Relaxed surfaces of Cu2BeSiS4 (I-42m)

Miller indices refer to the conventional cell with roughly a = 5.0 Å, c = 10.7 Å. A slab's termination, or an adsorbate's site, needn't be the most stable one. Unless it was free, the lattice is the bulk crystal's, which may come from another functional.

A (101) slab (6 Be, 12 Cu, 24 S and 6 Si atoms), relaxed in r2SCAN with the first 18 atoms held:
48
Lattice="6.3713 0 0 -2.439 9.2062 0 0 0 27.7175" pbc="T T F"
Be 4.405 0.84 11.596
Be 0 5.443 11.596
S 3.385 2.633 12.2
S -1.02 7.236 12.2
Cu 1.219 2.201 12.727
Cu 3.186 6.804 12.727
S 0.04 4.069 13.248
S 2.006 8.672 13.248
Si 4.405 3.561 13.859
Si 0 8.164 13.859
S 1.418 0.759 14.469
S 3.385 5.362 14.469
Cu 5.625 0.319 14.99
Cu 1.219 4.922 14.99
S 4.44 2.182 15.518
S 0.035 6.785 15.518
Be 2.439 1.68 16.122
Be 4.405 6.283 16.122
S 0.958 6.7 7.483
S 5.45 1.953 7.645
S 2.01 3.318 8.534
Cu 3.447 1.691 8.643
Cu -0.845 6.336 8.646
S 3.847 7.782 8.641
Be 5.556 0.447 8.989
Si 0.092 2.915 9.235
Si 1.866 7.164 9.236
S -1.049 4.59 9.988
S 1.009 9.116 9.98
Cu 3.133 4.001 10.366
Cu -1.245 8.59 10.383
S 0.021 1.36 10.87
S 1.978 5.896 11
S 1.413 3.43 16.72
S 3.389 8.072 16.833
Cu -0.758 2.954 17.313
Cu 1.154 7.532 17.377
S 2.535 0.322 17.727
S 4.4 4.971 17.76
Si 0.526 0.024 18.463
Si 2.41 4.179 18.503
Be 3.327 6.842 18.686
Cu 3.709 1.592 19.092
S 1.492 6.047 19.118
Cu -0.676 6.289 19.054
S 5.882 1.688 19.16
S -1.918 7.836 20.061
S 2.674 3.168 20.229

A (102) slab (6 Be, 12 Cu, 24 S and 6 Si atoms), relaxed in r2SCAN:
48
Lattice="5.0054 0 0 0 14.5768 0 0 0 23.3746" pbc="T T F"
S 1.49 3.526 6.738
S 1.43 10.773 6.777
S 1.167 7.377 7.143
S 1.127 0.068 7.278
Cu 2.203 5.439 7.555
Be 2.209 9.163 7.578
Cu 2.115 12.662 7.603
Si 2.037 1.873 7.871
Cu 0.336 3.603 8.728
Cu 0.282 10.919 8.705
S 3.889 1.798 8.904
Si 0.035 7.322 8.931
S 3.84 9.11 8.913
S 3.862 5.5 9.02
Be 4.993 14.478 9.04
S 3.793 12.776 9.083
Cu 2.449 1.948 10.623
S 1.309 7.331 10.696
S 1.254 0.015 10.798
S 1.289 3.876 10.806
Be 2.576 5.601 10.764
Cu 2.56 9.238 10.783
S 1.253 11.1 10.832
Si 2.523 12.821 10.811
S 3.756 5.609 12.542
S 3.757 2.117 12.577
Si 0.02 3.888 12.564
Cu 0.058 7.471 12.592
Be 0.073 11.108 12.61
S 3.791 12.833 12.569
S 3.812 9.378 12.678
Cu 4.951 0.184 12.752
Be 2.49 2.23 14.335
S 1.291 3.933 14.292
Si 2.538 9.387 14.444
S 1.359 11.209 14.355
S 1.387 0.334 14.47
S 1.337 7.598 14.462
Cu 2.839 13.106 14.647
Cu 2.785 5.789 14.67
Si 4.539 0.259 15.504
Cu 4.617 4.047 15.772
Be 4.712 7.546 15.797
Cu 4.706 11.27 15.82
S 3.63 2.064 16.097
S 3.67 9.332 16.231
S 3.933 5.936 16.597
S 3.993 13.183 16.636

A (101) slab (3 Be, 6 Cu, 12 S and 3 Si atoms), relaxed in r2SCAN with the first 10 atoms held:
24
Lattice="5.0054 0 0 -2.5027 5.8592 0 0 0 27.1965" pbc="T T F"
S 3.75 1.006 11.075
Cu 2.503 5.047 11.596
S 1.255 3.226 12.123
Be 2.503 1.583 12.727
S -1.248 5.8 13.331
Cu 0 3.978 13.859
S 3.75 2.16 14.38
Si 0 0.514 14.99
S 1.248 4.728 15.601
Cu 2.503 2.909 16.122
S 1.32 5.138 7.23
Cu 0.036 0.898 7.775
Be 2.209 3.986 8.543
S 1.347 2.115 8.895
Cu 2.829 0.147 9.096
S -1.171 4.356 9.843
Si -0.012 2.643 10.487
S 1.231 1.085 16.659
Be -0.002 5.349 17.249
S -1.144 3.601 17.834
Cu 0.144 1.827 18.572
Si 2.122 3.912 19.014
S 1.2 5.792 18.951
S 1.563 2.434 20.247

A (001) slab (3 Be, 6 Cu, 12 S and 3 Si atoms), relaxed in r2SCAN:
24
Lattice="5.0054 0 0 0 5.0054 0 0 0 30.0334" pbc="T T F"
Cu 0 2.503 7.944
S 3.57 1.09 8.449
S 1.435 3.916 8.449
Be 0 0 9.698
Si 2.503 2.503 9.707
S 1.231 1.264 10.947
S 3.775 3.742 10.947
Cu 2.503 0 12.346
Cu 0 2.503 12.387
S 3.746 1.25 13.789
S 1.26 3.755 13.789
Si 0 0 15.017
Be 2.503 2.503 15.017
S 1.26 1.25 16.244
S 3.746 3.755 16.244
Cu 0 2.503 17.646
Cu 2.503 0 17.688
S 3.775 1.264 19.087
S 1.231 3.742 19.087
Be 0 0 20.335
Si 2.503 2.503 20.327
S 1.435 1.09 21.585
S 3.57 3.916 21.585
Cu 0 2.503 22.089

A (112) slab (4 Be, 8 Cu, 16 S and 4 Si atoms), relaxed in r2SCAN with the first 12 atoms held:
32
Lattice="6.3713 0 0 0 7.0788 0 0 0 25.9205" pbc="T T F"
Be 0 0 10.807
Cu 3.186 1.77 10.807
Si 0 3.539 10.807
Cu 3.186 5.309 10.807
S 0.04 0 12.956
S 0.035 3.539 12.964
S 3.385 1.775 13.068
S 3.385 5.304 13.068
Si 4.405 0 13.75
Cu 1.219 1.77 13.75
Be 4.405 3.539 13.75
Cu 1.219 5.309 13.75
S 4.113 0 6.992
S 1.223 1.775 6.991
S 1.223 5.304 6.991
Si 2.173 0 7.851
Cu 5.595 1.357 7.912
Cu 5.595 5.722 7.912
Be 1.546 3.539 8.002
S 2.003 0 10.027
S 1.994 3.539 10.02
S 5.349 1.781 10.094
S 5.349 5.298 10.094
S 4.455 3.539 15.81
S 4.465 0 15.91
S 1.482 1.778 16.111
S 1.482 5.3 16.111
Be 2.436 0 16.234
Cu 5.706 1.804 16.229
Cu 5.706 5.274 16.229
Si 2.597 3.539 16.978
S 2.859 3.539 18.914
